Sc2CuGeN4 (P-6m2)

Sc2CuGeN4 was built from Sc2CuSiN4 (P-6m2; itself a randomly generated crystal) by replacing Si by Ge.

PBEsol: plane-wave DFT (Quantum ESPRESSO), gave the structure
PET-OMAD-S: machine-learned potential, relaxed for itself
PBE: plane-wave DFT (VASP), relaxed for itself

Computing times, on virtual CPUs of a shared server
Method | k-points | One run
PBEsol (Quantum ESPRESSO) | 13×13×4 | 1.7 min on 6 CPUs
PBE (VASP) | 13×13×4 | not given
PET-OMAD-S | n/a | under 1 s on 1 CPU
One run is the wall time to compute the 8-atom cell from scratch, at fixed geometry with those k-points, plus any analysis of its bands, orbitals and charges, which differs between methods.

The density of states is a broadened average over interpolated bands, and can be 20% or more from the value at the Fermi level itself.

The crystal is hexagonal (P-6m2). Its primitive cell in extended XYZ format, in Å:
8
Lattice="3.395 0 0 -1.6975 2.9401 0 0 0 9.6476" pbc="T T T"
N 0 0 0
N 1.697 0.98 2.062
N 0 1.96 4.824
N 1.697 0.98 7.585
Ge 1.697 0.98 0
Sc 0 1.96 2.674
Sc 0 1.96 6.974
Cu 1.697 0.98 4.824

Method | Formation energy (eV/atom) | Volume per atom (Å³) | Density of states at E_F (states/eV per atom)
PBEsol | −0.612 | 12.04 | 0.42
PET-OMAD-S | −0.624 | 12.01 | n/a
PBE | −0.478 | 12.54 | 0.44

It has no band gap in PBEsol, and the states at the Fermi level are mainly N p.

At 0 K, PET-OMAD-S finds it unstable against strain.